Relaxed surfaces of HfZrO4 (P21/c)

Miller indices refer to the conventional cell with roughly a = 10.1 Å, b = 5.2 Å, c = 5.3 Å, beta = 90.0°. A slab's termination, or an adsorbate's site, needn't be the most stable one. Unless it was free, the lattice is the bulk crystal's, which may come from another functional.

A (21-1) slab (16 Hf, 64 O and 16 Zr atoms), relaxed in r2SCAN:
96
Lattice="7.4196 0 0 0.1775 12.6 0 0 0 26.5688" pbc="T T F"
O 0.05 1.831 7.556
O 0.674 7.084 7.592
O 2.495 4.728 7.744
O 6.157 4.516 7.941
O 5.506 8.402 8.028
O 7.052 11.423 8.199
Hf 0.72 3.499 8.324
O 3.382 11.237 8.394
Zr 6.393 6.587 8.496
O 4.958 1.817 8.628
O 2.535 2.394 8.555
Hf 4.179 3.789 8.568
Zr 2.216 6.556 8.74
Zr 5.359 10.2 8.833
Hf 3.333 0.605 9.145
Hf 6.764 0.797 9.078
O 4.343 5.96 9.126
Zr 1.371 10.539 9.124
O 2.222 8.631 9.328
O 0.678 5.436 9.533
O 1.302 0.018 9.668
O 7.425 2.662 9.992
O 7.065 9.69 10.02
O 5.231 12.238 9.981
O 3.932 3.858 10.541
O 6.325 6.967 10.611
O 4.543 9.431 10.559
O 2.566 6.571 10.938
O 3.195 1.101 11.137
O 1.973 10.566 11.089
Hf 4.605 5.77 11.26
Zr 2.816 8.677 11.395
O 6.95 0.697 11.483
Hf 0.58 5.916 11.603
O 6.309 4.67 11.698
Zr 6.239 8.894 11.71
O 1.405 4.062 11.925
Zr 1.649 12.483 11.894
Hf 7.132 2.799 12.037
Zr 4.976 0.046 12.074
O 0.815 8.055 12.136
Hf 3.123 2.99 12.284
O 4.533 7.646 12.389
O 5.934 10.776 12.458
O 5.118 2.182 12.631
O 3.811 4.857 12.924
O 1.422 1.77 12.982
O 3.405 11.987 13.015
O 0.337 6.063 13.645
O 2.725 9.15 13.587
O 0.919 11.534 13.553
O 6.448 8.738 13.938
O 5.632 0.144 14.111
O 7.033 3.274 14.18
Hf 1.024 7.931 14.285
O 3.332 2.865 14.433
Hf 4.434 8.121 14.532
Zr 6.59 10.875 14.495
O 2.742 6.858 14.644
Zr 2.675 11.037 14.674
Zr 5.327 2.027 14.859
O 5.258 6.25 14.871
Hf 3.567 5.004 14.966
O 4.617 10.224 15.086
Zr 1.331 2.243 15.174
Hf 6.961 5.15 15.309
O 0.952 9.819 15.432
O 2.174 0.355 15.48
O 1.581 4.349 15.631
O 7.023 1.49 16.01
O 5.242 3.953 15.958
O 0.215 7.063 16.028
O 4.501 1.23 16.548
O 4.141 8.258 16.577
O 6.513 11.283 16.588
O 2.845 10.903 16.901
O 3.469 5.485 17.036
O 1.925 2.29 17.241
Zr 2.776 0.382 17.445
O 7.223 4.96 17.443
Hf 0.814 10.315 17.424
Hf 4.802 10.123 17.491
Zr 6.207 0.72 17.736
Zr 1.932 4.365 17.829
O 6.609 9.104 17.941
Hf 7.388 7.131 18
O 1.612 8.526 18.014
Zr 5.174 4.334 18.073
Hf 3.427 7.421 18.244
O 0.942 12.284 18.175
O 4.692 12.097 18.37
O 6.06 2.518 18.54
O 5.409 6.405 18.628
O 1.652 6.193 18.825
O 3.473 3.836 18.976
O 4.097 9.089 19.013

A (211) slab (16 Hf, 64 O and 16 Zr atoms), relaxed in r2SCAN:
96
Lattice="7.4196 0 0 -0.1723 12.597 0 0 0 26.5481" pbc="T T F"
O 1.857 3.38 7.517
O 2.312 10.695 7.608
O 4.296 0.446 7.73
O 0.55 0.641 7.908
O 7.165 9.391 8.035
O 1.28 6.433 8.185
Zr 2.526 1.692 8.276
O 5.025 6.628 8.401
Zr 5.995 1.405 8.52
O 4.353 2.828 8.49
Hf 0.607 11.182 8.498
O 6.78 3.402 8.606
Hf 3.839 11.235 8.749
Hf 7.006 7.609 8.861
Zr 1.166 4.436 9.044
Zr 5.149 4.628 9.106
O 5.973 11.801 9.094
Hf 3.005 7.291 9.151
O 3.843 9.179 9.347
O 2.32 12.353 9.524
O 3.119 5.229 9.669
O 1.835 2.555 9.959
O 6.872 5.601 9.98
O 1.28 8.085 10.053
O 5.744 1.351 10.503
O 6.184 8.391 10.558
O 0.547 10.804 10.585
O 4.207 11.206 10.927
O 5.011 4.143 11.125
O 3.63 7.244 11.095
Zr 6.244 12.022 11.234
Hf 4.455 9.12 11.398
O 1.35 4.548 11.479
Zr 2.222 11.878 11.598
O 0.7 0.538 11.677
Hf 0.45 8.906 11.715
O 3.218 1.153 11.919
Hf 3.297 5.339 11.89
Zr 1.524 2.431 12.011
Hf 6.795 5.178 12.067
O 2.447 9.719 12.121
Zr 4.935 2.241 12.262
O 6.175 10.135 12.38
O 0.134 7.034 12.462
O 6.93 3.057 12.623
O 5.627 0.361 12.903
O 3.235 3.468 12.981
O 5.044 5.811 13.013
O 2.555 6.285 13.535
O 4.365 8.627 13.567
O 1.973 11.735 13.645
O 0.67 9.038 13.926
O 0.046 5.061 14.086
O 1.425 1.96 14.169
Zr 2.664 9.854 14.286
O 5.153 2.376 14.427
Hf 0.805 6.918 14.481
Zr 6.076 9.665 14.537
O 4.381 10.942 14.629
Hf 4.303 6.756 14.658
Hf 7.15 3.19 14.833
O 6.9 11.558 14.871
Zr 5.378 0.218 14.95
O 6.25 7.548 15.069
Hf 3.144 2.976 15.15
Zr 1.355 0.074 15.314
O 2.589 7.953 15.423
O 3.969 4.852 15.453
O 3.393 0.889 15.621
O 7.052 1.292 15.963
O 1.415 3.705 15.99
O 1.856 10.745 16.045
O 6.319 4.011 16.495
O 0.728 6.494 16.568
O 5.764 9.54 16.589
O 4.481 6.867 16.879
O 5.107 12.34 17.024
O 3.757 2.916 17.201
Hf 4.595 4.804 17.397
Zr 2.451 7.467 17.442
O 1.627 0.294 17.454
Zr 6.433 7.66 17.504
Hf 0.593 4.486 17.687
Hf 3.761 0.86 17.799
O 0.82 8.693 17.942
Zr 1.605 10.691 18.028
Hf 6.993 0.914 18.05
O 2.574 5.467 18.147
O 3.246 9.267 18.058
Zr 5.074 10.403 18.272
O 6.319 5.662 18.363
O 0.434 2.704 18.513
O 7.05 11.454 18.64
O 3.303 11.649 18.819
O 5.287 1.401 18.94
O 5.743 8.715 19.031

A (111) slab (12 Hf, 48 O and 12 Zr atoms), relaxed in r2SCAN:
72
Lattice="7.4196 0 0 3.625 10.8369 0 0 0 24.9987" pbc="T T F"
O 5.008 5.9 7.539
O 8.904 6.115 7.649
O 5.704 2.885 7.721
O 7.57 8.819 7.864
Hf 3.328 7.001 8.103
Hf 6.751 7.115 8.257
O 0.718 0.181 8.731
O 8.218 2.63 8.679
O 5.011 8.101 8.738
O 4.398 0.596 8.829
Zr 6.396 1.463 8.934
O 3.207 3.247 8.895
Zr 5.038 4.243 8.932
Zr 1.495 4.47 8.951
O 9.992 8.591 9.052
Zr 2.421 1.309 9.233
O 6.944 5.224 9.309
O 3.241 5.729 9.559
Hf 8.192 9.503 9.655
O 7.395 7.574 10.104
Hf 4.224 9.443 10.105
O 5.823 2.776 10.32
O 6.253 10.214 10.325
O 9.91 10.651 10.504
O 8.851 4.588 11.014
O 2.094 1.769 11.167
O 5.14 5.064 11.224
Hf 7.107 5.941 11.398
O 3.918 7.744 11.387
Hf 3.181 5.841 11.715
O 8.117 9.611 12.076
O 4.454 10.109 12.211
O 8.845 6.747 12.316
Zr 2.845 0.131 12.356
O 4.524 1.319 12.389
Zr 5.363 3.218 12.354
Zr 6.206 0.009 12.644
O 7.045 1.908 12.61
Zr 1.304 3.095 12.643
O 6.349 7.316 12.683
O 3.32 3.955 12.787
O 7.078 4.452 12.922
Hf 4.594 8.222 13.284
O 3.856 6.319 13.612
Hf 8.088 8.122 13.601
O 2.055 1.457 13.831
O 10.055 8.999 13.774
O 6.343 9.476 13.984
O 5.284 3.412 14.495
O 5.746 0.451 14.679
O 1.522 3.85 14.674
Hf 3.55 4.62 14.894
O 7.799 6.489 14.894
Hf 7.002 4.56 15.344
O 4.533 8.335 15.44
O 8.25 8.839 15.689
Zr 1.729 1.918 15.765
O 5.202 5.472 15.946
Zr 6.28 9.593 16.048
Zr 5.173 1.763 16.065
Zr 10.157 9.82 16.067
O 4.568 10.816 16.104
O 7.171 2.63 16.17
O 3.351 0.596 16.319
O 3.432 3.046 16.267
O 2.764 5.962 16.261
Hf 8.443 6.949 16.742
Hf 4.447 7.062 16.895
O 7.624 5.245 17.135
O 5.866 0.342 17.278
O 6.29 7.948 17.349
O 2.766 8.164 17.46

A (11-1) slab (12 Hf, 48 O and 12 Zr atoms), relaxed in r2SCAN:
72
Lattice="7.4196 0 0 -3.6197 10.8386 0 0 0 25.0143" pbc="T T F"
O -0.614 7.876 7.572
O 3.264 7.658 7.659
O 1.99 4.926 7.844
O 0.103 10.837 7.754
Zr 5.124 6.737 8.078
Zr 1.146 6.631 8.231
O -0.618 5.585 8.645
O 6.151 2.676 8.722
O 6.205 0.252 8.785
O 2.394 2.263 8.836
O -2.421 10.48 8.875
Hf 4.401 1.4 8.967
Hf 3.301 9.258 8.992
Hf -0.589 9.495 8.966
O 4.365 5.176 9.097
Hf 0.419 1.554 9.264
O 1.33 8.532 9.322
Zr 2.57 4.202 9.65
O -2.38 8.026 9.555
Zr -1.387 4.271 10.084
O 1.707 6.132 10.103
O 3.778 0.121 10.348
O 0.637 3.464 10.339
O 4.299 3.043 10.499
O 3.239 9.165 11.037
O 0.127 1.102 11.192
O -0.479 8.694 11.232
O -1.641 5.993 11.378
Zr 1.484 7.79 11.405
Zr -2.43 7.896 11.73
O 2.507 4.08 12.081
O -1.164 3.584 12.212
O 3.233 6.942 12.276
O 2.538 1.565 12.428
Hf 0.856 2.737 12.36
Hf -0.242 10.52 12.374
O 5.057 0.975 12.586
Hf 4.217 2.859 12.64
O 0.742 6.436 12.738
Hf 3.119 10.641 12.655
O -2.281 9.795 12.802
O 1.468 9.298 12.933
Zr -1.015 5.483 13.285
Zr 2.491 5.589 13.609
O -1.804 7.385 13.636
O 0.048 1.438 13.823
O 4.454 4.684 13.782
O 0.736 4.214 13.978
O -0.324 10.336 14.515
O 3.816 2.419 14.666
O 3.337 9.915 14.676
O 2.267 7.247 14.911
Zr -2.058 9.107 14.931
Zr 1.405 9.176 15.365
O -1.065 5.353 15.46
Hf -0.244 0.985 15.75
O 2.645 4.846 15.693
O -0.39 8.202 15.918
Hf 3.193 1.14 16.047
Hf 4.564 3.883 16.048
Hf 0.673 4.12 16.023
O 6.395 2.899 16.139
O 5.201 0.277 16.178
O 1.389 2.288 16.229
O -2.176 10.702 16.292
O 4.593 7.793 16.369
Zr 2.829 6.747 16.783
Zr -1.149 6.642 16.937
O 1.985 8.452 17.17
O 3.872 2.541 17.26
O 4.589 5.502 17.442
O 0.711 5.72 17.355

A (311) slab (20 Hf, 80 O and 20 Zr atoms), relaxed in r2SCAN:
120
Lattice="7.4196 0 0 3.4501 15.0811 0 0 0 27.4329" pbc="T T F"
O 3.151 0.483 7.149
O 5.059 2.917 7.586
O 1.484 3.146 7.857
O 6.14 7.065 7.854
O 3.56 5.827 7.967
Zr 1.669 1.155 8.195
Zr 4.841 0.803 8.287
O 7.947 9.325 8.374
O 8.756 13.967 8.434
Hf 3.42 3.966 8.469
O 6.94 1.364 8.575
O 4.208 9.502 8.617
Hf 6.78 3.518 8.686
Hf 4.454 7.427 8.837
O 5.517 12.267 8.796
Hf 7.667 7.381 9.074
Zr 6.184 10.44 9.169
O 7.649 5.275 9.275
O 3.241 1.785 9.353
Zr 9.633 10.09 9.394
O 2.379 7.865 9.532
O 7.967 11.409 9.722
O 5.106 4.087 9.768
O 1.415 0.023 9.945
O 3.018 11.97 9.916
O 6.155 8.336 10.05
O 2.592 4.334 10.296
Zr 8.753 13.198 10.27
O 5.147 0.477 10.423
O 7.483 2.981 10.522
Zr 4.796 12.912 10.521
O 4.379 6.603 10.806
Hf 7.111 0.981 11.002
O 5.476 10.949 10.999
O 8.021 6.911 11.217
O 6.768 13.726 11.202
Hf 3.139 0.798 11.251
Hf 8.269 4.782 11.279
O 9.37 9.65 11.323
O 10.453 13.996 11.525
Hf 4.258 4.527 11.568
Zr 2.643 7.657 11.681
O 3.894 2.567 11.976
Zr 6.043 7.438 12.002
O 6.266 5.195 12.098
O 1.4 1.211 12.231
O 4.344 8.669 12.297
O 2.566 5.592 12.446
O 8.637 12.302 12.457
O 6.85 9.216 12.676
O 6.345 1.607 12.775
O 4.961 12.657 12.809
Zr 5.148 10.454 12.989
O 3.889 0.269 13.123
Zr 8.551 10.254 13.176
O 8.197 3.85 13.284
Hf 6.98 13.332 13.373
O 9.275 8.262 13.486
Hf 10.385 13.116 13.534
O 3.138 10.935 13.672
O 4.465 4.217 13.761
Hf 4.637 2.037 13.899
O 5.747 6.89 13.947
Hf 0.622 1.82 14.06
O 6.825 11.302 14.149
Zr 6.471 4.898 14.257
O 3.713 14.883 14.31
Zr 2.454 4.698 14.444
O 2.641 2.495 14.624
O 8.676 13.545 14.658
O 8.172 5.936 14.757
O 6.384 2.85 14.976
O 5.036 9.56 14.987
O 3.258 6.483 15.136
O 6.203 13.941 15.202
O 8.756 9.957 15.335
Zr 8.979 7.715 15.431
O 3.708 12.585 15.457
Zr 4.96 7.496 15.752
O 4.568 1.156 15.908
Hf 3.344 10.625 15.865
O 5.652 5.503 16.11
O 0.834 1.426 16.231
O 7 8.241 16.216
Hf 6.752 10.37 16.154
Hf 4.463 14.354 16.182
O 2.126 4.203 16.434
Hf 7.91 14.171 16.431
O 3.224 8.549 16.627
Zr 2.807 2.24 16.912
O 7.539 12.171 16.911
O 9.875 14.676 17.009
O 5.01 10.818 17.137
Zr 6.269 1.954 17.163
O 8.867 6.817 17.383
O 2.737 0.048 17.488
O 4.585 3.182 17.517
O 7.055 3.743 17.711
O 9.916 11.065 17.665
O 5.223 7.287 17.901
Zr 5.389 5.063 18.039
O 4.361 13.367 18.08
O 7.373 9.877 18.158
Zr 1.418 4.713 18.264
Hf 7.355 7.771 18.359
O 2.085 2.885 18.637
Hf 3.149 7.725 18.596
Hf 8.242 11.634 18.747
O 3.395 5.65 18.816
O 8.082 13.789 18.857
O 6.266 1.185 18.999
Hf 4.182 11.187 18.964
O 7.075 5.827 19.059
Zr 10.181 14.349 19.146
Zr 5.933 13.997 19.238
O 4.042 9.325 19.465
O 8.882 8.087 19.579
O 6.118 12.006 19.576
O 9.963 12.235 19.847
O 4.451 14.669 20.284

A (31-1) slab (20 Hf, 80 O and 20 Zr atoms), relaxed in r2SCAN:
120
Lattice="7.4196 0 0 -3.4448 15.0849 0 0 0 27.4777" pbc="T T F"
O 4.976 8.493 7.194
O -0.544 6.084 7.603
O 3.292 5.848 7.849
O 0.534 1.841 7.854
O 5.362 3.104 7.966
Hf 3.502 7.82 8.234
Hf -0.764 8.169 8.328
O -1.093 14.668 8.41
Zr 5.231 4.974 8.453
O -0.317 10.085 8.48
O 1.343 7.633 8.582
Zr 1.191 5.443 8.664
O 2.572 14.481 8.673
O 3.887 11.776 8.838
Zr 6.268 1.479 8.852
Zr 2.075 1.546 9.079
Hf -2.862 13.58 9.235
O 2.057 3.665 9.265
O 5.048 7.173 9.368
Hf 0.577 13.93 9.455
O 4.202 1.046 9.581
O -0.492 4.825 9.758
O -1.086 12.633 9.783
O 3.237 8.969 9.952
O 1.378 12.065 9.951
O 0.544 0.59 10.076
O 4.405 4.605 10.298
Hf -0.306 10.85 10.299
O -0.469 8.476 10.431
O 1.876 5.963 10.522
Hf 3.155 11.134 10.547
O 6.187 2.313 10.849
Zr 1.499 7.973 11.004
O 3.833 13.085 11.041
O 2.41 2.005 11.244
O -2.281 10.335 11.209
Zr 2.665 4.147 11.292
Zr 4.946 8.162 11.275
O 0.313 14.385 11.37
O 1.385 10.053 11.52
Zr 6.079 4.407 11.577
Hf 4.453 1.278 11.719
Hf 0.43 1.492 12.019
O 5.698 6.372 11.996
O 0.664 3.719 12.131
O 3.206 7.734 12.248
O 6.154 0.275 12.326
O 4.374 3.327 12.472
O -0.418 11.763 12.476
O -2.21 14.816 12.694
O 0.732 7.323 12.784
O 3.314 11.396 12.815
Hf 3.51 13.593 13.019
O -1.715 8.685 13.151
Hf -0.504 13.803 13.207
O 2.589 5.067 13.321
Zr -2.079 10.718 13.389
O 3.659 0.693 13.516
Zr 1.322 10.93 13.548
O 1.502 13.126 13.686
O 6.27 4.695 13.792
Zr -0.969 6.891 13.93
O 0.138 2.043 13.962
Zr 2.431 7.103 14.089
O -2.236 12.754 14.157
Hf 0.857 4.018 14.271
O 2.067 9.136 14.327
Hf 4.262 4.228 14.459
O 4.458 6.425 14.663
O -0.38 10.498 14.693
O 2.562 3.005 14.784
O 0.77 6.058 15.002
O 3.398 14.494 15.005
O 5.063 2.461 15.152
O 4.566 10.087 15.23
O -0.311 14.102 15.347
Hf 3.368 1.244 15.459
O 2.074 11.449 15.482
Hf 6.764 1.458 15.759
Zr 1.693 13.414 15.9
O -1.033 7.768 15.958
O 0.04 3.436 16.108
O 1.387 0.731 16.233
Zr 2.826 9.659 16.203
Zr -2.312 13.674 16.186
O 2.634 7.486 16.269
O 3.939 4.736 16.436
Zr -1.147 9.848 16.474
O 5.03 0.423 16.629
Hf 4.617 6.687 16.931
O 0.821 9.345 17.046
O -1.524 11.858 16.955
Hf 0.658 6.971 17.178
O 3.367 13.216 17.18
O 3.253 2.146 17.402
O -1.025 5.756 17.527
O 4.535 8.852 17.526
O 1.439 5.188 17.694
O 0.844 12.996 17.72
O 7.015 1.69 17.897
Hf -0.225 3.891 18.022
O 2.724 10.648 18.11
Hf 3.214 4.241 18.242
O -1.705 14.156 18.213
Zr 1.723 1.191 18.399
Zr 4.949 1.257 18.626
O 3.885 6.045 18.639
O 5.2 3.34 18.805
Zr -0.839 12.378 18.814
O -0.991 10.188 18.896
O 0.669 7.736 18.998
Zr 2.541 12.847 19.024
O 1.445 3.153 19.068
Hf 1.116 9.652 19.15
Hf 4.27 10.001 19.243
O 2.41 14.717 19.512
O 3.263 0.895 19.624
O 4.48 11.973 19.628
O 0.896 11.737 19.874
O 2.796 9.328 20.284

A (101) slab (12 Hf, 48 O and 12 Zr atoms), relaxed in r2SCAN:
72
Lattice="5.1842 0 0 0 11.482 0 0 0 28.9388" pbc="T T F"
O 1.324 8.268 7.835
O 4.351 3.157 7.933
O 1.425 0.072 8.245
O 4.146 0.129 8.27
Zr 0.283 9.829 8.336
Hf 2.995 4.456 8.635
Hf 0.13 1.695 8.878
O 3.925 6.278 8.893
O 3.668 9.256 8.985
O 1.738 2.978 9.179
O 1.405 5.773 9.227
Zr 2.409 7.623 9.444
Zr 2.84 11.162 9.738
O 1.274 9.566 10.137
O 3.928 1.495 10.453
O 3.638 4.258 10.47
O 1.314 1.024 10.71
Hf 5.073 5.806 10.658
Hf 2.347 2.797 11.245
O 3.889 7.572 11.193
O 4.104 10.56 11.329
O 1.333 7.243 11.401
O 0.957 4.241 11.545
Zr 0.153 8.99 11.973
Zr 4.97 0.781 12.238
O 4.321 5.621 12.727
O 3.855 2.666 12.81
O 1.054 10.703 12.806
O 1.274 2.23 13.049
Hf 2.811 6.967 13.04
Hf 0.209 4.09 13.522
O 3.882 8.792 13.543
O 3.633 0.293 13.726
O 1.261 8.351 13.79
O 1.715 5.434 13.867
Zr 2.374 10.218 14.333
Zr 2.81 2.043 14.606
O 3.923 3.91 15.149
O 3.47 6.826 15.072
O 1.552 0.486 15.212
O 1.302 3.468 15.395
Hf 4.976 8.171 15.417
Hf 2.373 5.293 15.899
O 3.911 10.03 15.89
O 4.13 1.558 16.132
O 1.33 9.595 16.129
O 0.863 6.639 16.212
Zr 0.214 11.479 16.701
Zr 5.031 3.27 16.966
O 4.228 8.019 17.394
O 3.851 5.017 17.538
O 1.081 1.701 17.61
O 1.295 4.688 17.746
Hf 2.837 9.464 17.694
O 3.87 11.237 18.228
Hf 0.111 6.454 18.281
O 1.546 8.003 18.469
O 1.256 10.766 18.486
O 3.911 2.695 18.801
Zr 2.344 1.098 19.201
Zr 2.776 4.638 19.495
O 3.779 6.487 19.712
O 3.446 9.282 19.76
O 1.516 3.005 19.953
O 1.259 5.982 20.046
Hf 5.054 10.565 20.061
Hf 2.19 7.805 20.304
Zr 4.902 2.431 20.603
O 1.038 0.649 20.669
O 3.759 0.706 20.694
O 0.834 9.104 21.005
O 3.86 3.992 21.104

A (21-2) slab (20 Hf, 80 O and 20 Zr atoms), relaxed in r2SCAN:
120
Lattice="11.4854 0 0 -2.4547 11.3866 0 0 0 26.2953" pbc="T T F"
O 9.699 0.458 7.513
O 0.153 3.317 7.686
O 1.337 0.801 7.754
Zr 8.038 1.692 7.839
O 3.345 2.948 7.965
O 6.241 2.379 8.401
Hf -0.283 1.553 8.599
Hf 1.692 4.024 8.602
O 6.508 5.291 8.64
O 8.238 8.504 8.81
Zr 6.779 10.1 8.841
Hf 2.91 1.1 8.891
O 9.235 2.752 8.853
O 5.308 8.83 8.931
O 7.61 0.216 9.014
O 3.386 5.303 8.995
O 2.145 11.254 9.011
Zr 4.982 4.022 9.057
Zr 7.772 6.47 9.642
O 9.596 5.424 9.718
O -0.174 10.685 9.73
O 8.544 11.037 9.715
O 1.436 2.396 9.841
O 1.025 5.487 9.825
O 0.047 8.174 9.938
Hf -1.684 9.324 9.958
Zr 6.031 0.965 10.216
O 4.359 2.246 10.241
Hf 1.596 9.606 10.187
O 2.941 7.986 10.252
Zr 9.112 3.616 10.806
O 10.611 1.9 10.908
Hf 2.837 5.965 10.921
O 6.338 7.203 10.889
Zr 4.86 8.648 10.888
O 6.474 10.063 10.856
O 7.485 2.23 11.015
Hf -0.455 6.37 10.961
O 4.763 4.662 11.064
O 9.246 7.636 11.09
O 3.501 10.394 11.084
O 7.63 5.023 11.205
O 2.382 4.078 11.766
O -0.56 4.361 11.789
Zr 7.855 11.322 11.817
O -1.811 10.049 11.873
Hf 0.83 2.685 11.976
O 1.126 10.193 12.029
O 1.293 6.765 12.09
O 5.484 1.217 12.34
O 2.549 1.524 12.282
Hf 4.086 2.97 12.267
O 4.249 6.892 12.322
Zr 6.125 5.728 12.396
O 8.725 0.508 12.934
O 8.895 3.343 12.914
O 0.222 0.941 13.129
O -1.021 6.57 13.101
Zr 9.045 8.249 13.14
Hf 2.889 10.555 13.133
Zr 7.35 2.023 13.155
O 5.93 3.702 13.194
O 4.687 9.331 13.166
Hf -0.434 11.104 13.163
O 7.5 6.929 13.381
O 7.67 9.764 13.361
Zr 10.27 4.543 13.899
O 0.66 3.379 13.973
Hf 0.823 7.302 14.028
O 2.361 8.747 14.013
O -0.575 9.055 13.955
O 3.616 3.506 14.205
O 3.783 0.079 14.267
Hf 4.079 7.587 14.319
O 6.721 0.223 14.423
O 5.47 5.911 14.507
O 2.528 6.194 14.529
Zr 6.085 10.337 14.478
O 8.765 5.249 15.09
O 7.149 2.636 15.206
O 0.147 5.61 15.231
O -1.046 11.265 15.211
Hf 5.364 3.902 15.334
O 8.91 8.042 15.28
O 9.921 0.209 15.439
Zr 0.049 1.624 15.408
O 10.057 3.069 15.406
Hf 2.073 4.307 15.374
O 5.784 8.372 15.387
Zr 7.283 6.656 15.489
O 1.968 2.286 16.043
Hf 3.313 0.666 16.108
O 0.551 8.026 16.054
Zr -1.121 9.307 16.079
Hf 6.593 0.948 16.338
O 4.863 2.098 16.357
O 3.884 4.785 16.471
O 3.473 7.876 16.454
O 6.798 4.848 16.577
O 5.396 10.621 16.58
O 2.628 10.974 16.565
Zr 8.623 3.802 16.653
Zr -0.072 6.25 17.238
O 1.523 4.969 17.3
O 8.785 10.056 17.281
O 0.31 10.405 17.284
O 11.087 1.441 17.365
O 7.16 7.52 17.442
Hf 2 9.172 17.404
Zr 9.616 0.172 17.454
O 8.157 1.768 17.485
O 9.887 4.981 17.655
Hf 3.217 6.248 17.693
Hf 5.193 8.719 17.696
O -1.331 7.893 17.894
O 1.564 7.324 18.33
Zr 8.357 8.58 18.456
O 3.572 9.471 18.541
O 4.756 6.955 18.61
O 6.695 9.813 18.782

A (10-1) slab (12 Hf, 48 O and 12 Zr atoms), relaxed in r2SCAN:
72
Lattice="5.1842 0 0 0 11.4854 0 0 0 28.9269" pbc="T T F"
O 0.832 5.051 7.865
O 3.88 11.403 7.882
O 3.736 8.16 8.249
O 1.025 8.103 8.268
Hf 4.898 9.846 8.406
Zr 2.185 3.729 8.575
Zr 5.052 6.51 8.836
O 1.279 1.883 8.876
O 1.53 10.422 9.01
O 3.442 5.213 9.147
O 3.772 2.399 9.223
Hf 2.772 0.552 9.462
Hf 2.337 8.525 9.743
O 3.909 10.085 10.175
O 1.507 3.963 10.411
O 1.261 6.736 10.441
Zr 0.11 2.373 10.63
O 3.871 7.193 10.703
O 1.287 0.587 11.188
Zr 2.831 5.405 11.227
O 1.067 9.118 11.316
O 3.851 0.901 11.379
O 4.199 3.942 11.537
Hf 5.035 10.665 11.985
Hf 0.213 7.419 12.223
O 0.886 2.591 12.7
O 1.324 5.557 12.803
O 4.154 8.959 12.834
Zr 2.374 1.214 13.026
O 3.913 5.995 13.047
Zr 4.977 4.119 13.516
O 1.309 10.848 13.534
O 1.577 7.903 13.691
O 3.92 11.293 13.778
O 3.49 2.744 13.871
Hf 2.81 9.436 14.333
Hf 2.374 6.171 14.594
O 1.694 1.377 15.056
O 1.264 4.313 15.149
O 3.607 7.703 15.236
Zr 0.207 0.003 15.411
O 3.875 4.759 15.393
Zr 2.81 2.907 15.901
O 1.271 9.612 15.88
O 1.03 6.648 16.093
O 3.86 10.05 16.123
O 4.299 1.53 16.227
Hf 4.971 8.188 16.704
Hf 0.149 4.941 16.942
O 0.985 0.179 17.39
O 1.333 3.22 17.548
O 4.117 6.489 17.611
O 3.898 3.534 17.739
Zr 2.353 10.202 17.7
O 1.313 8.414 18.224
Zr 5.074 1.748 18.297
O 3.678 0.159 18.516
O 3.923 8.871 18.486
O 1.275 5.522 18.752
Hf 2.848 7.082 19.183
Hf 2.412 3.57 19.465
O 1.412 1.722 19.704
O 1.742 10.394 19.78
O 3.654 5.185 19.917
O 3.906 2.239 20.05
Zr 0.132 9.097 20.091
Zr 2.999 0.393 20.352
Hf 0.286 5.76 20.521
O 1.448 7.447 20.678
O 4.16 7.503 20.659
O 1.305 4.204 21.045
O 4.352 10.556 21.062

A (010) slab (8 Hf, 32 O and 8 Zr atoms), relaxed in r2SCAN:
48
Lattice="5.3079 0 0 0.0037 10.1834 0 0 0 25.3946" pbc="T T F"
O 4.767 2.475 7.669
O 3.143 7.582 7.692
O 2.112 0.268 7.804
O 0.552 5.359 7.765
Zr 4.486 6.508 8.632
Hf 3.47 1.402 8.676
Zr 0.486 3.706 8.841
Hf 2.173 8.824 8.913
O 4.093 4.742 9.508
O 3.868 9.843 9.557
O 0.576 7.557 9.75
O 2.086 2.436 9.756
O 4.717 2.368 10.293
O 3.263 7.498 10.304
O 1.555 4.825 10.546
O 1.097 9.923 10.545
Zr 3.31 3.714 11.177
Hf 4.679 8.809 11.187
Hf 0.756 1.41 11.579
Zr 1.901 6.505 11.56
O 4.416 0.339 12.222
O 3.578 5.437 12.194
O 2.055 2.767 12.53
O 0.628 7.886 12.53
O 4.708 2.767 12.865
O 3.282 7.886 12.864
O 1.762 0.339 13.173
O 0.924 5.437 13.201
Hf 3.41 1.41 13.816
Zr 4.555 6.505 13.834
Zr 0.657 3.714 14.217
Hf 2.025 8.809 14.207
O 4.208 4.825 14.848
O 3.751 9.923 14.85
O 2.064 2.368 15.102
O 0.609 7.498 15.091
O 4.74 2.436 15.639
O 3.23 7.557 15.645
O 1.214 9.843 15.837
O 1.439 4.742 15.886
Hf 4.827 8.824 16.482
Zr 3.14 3.706 16.553
Hf 0.816 1.402 16.719
Zr 1.832 6.508 16.762
O 4.766 0.268 17.59
O 3.206 5.359 17.629
O 2.114 2.475 17.726
O 0.489 7.582 17.703

A (100) slab (8 Hf, 32 O and 8 Zr atoms), relaxed in r2SCAN:
48
Lattice="5.1842 0 0 0 5.3079 0 0 0 34.6901" pbc="T T F"
O 0.958 0.123 7.598
O 1.634 2.776 7.598
Zr 0.362 1.714 8.638
Zr 2.23 4.368 8.638
O 3.833 0.35 9.426
O 3.943 3.003 9.426
O 1.326 0.516 10.086
O 1.266 3.17 10.086
Hf 2.849 1.787 10.861
Hf 4.927 4.441 10.861
O 4.308 0.87 11.912
O 3.468 3.524 11.912
O 1.723 1.774 12.601
O 0.87 4.428 12.601
Hf 0.226 0.835 13.655
Hf 2.366 3.489 13.655
O 3.907 2.191 14.516
O 3.869 4.845 14.516
O 1.31 2.196 15.05
O 1.282 4.85 15.05
Zr 2.809 0.845 15.93
Zr 4.967 3.499 15.93
O 4.302 1.781 17.008
O 3.474 4.435 17.008
O 1.71 0.884 17.683
O 0.882 3.538 17.683
Zr 0.217 1.819 18.76
Zr 2.375 4.473 18.76
O 3.902 0.469 19.64
O 3.875 3.123 19.64
O 1.315 0.474 20.174
O 1.277 3.128 20.174
Hf 2.818 1.83 21.035
Hf 4.959 4.484 21.035
O 4.315 0.891 22.089
O 3.462 3.545 22.089
O 1.716 1.794 22.778
O 0.876 4.448 22.778
Hf 0.257 0.878 23.829
Hf 2.335 3.532 23.829
O 3.918 2.149 24.604
O 3.858 4.803 24.604
O 1.241 2.315 25.264
O 1.351 4.969 25.264
Zr 2.954 0.951 26.052
Zr 4.823 3.605 26.052
O 3.55 2.542 27.092
O 4.226 5.196 27.092
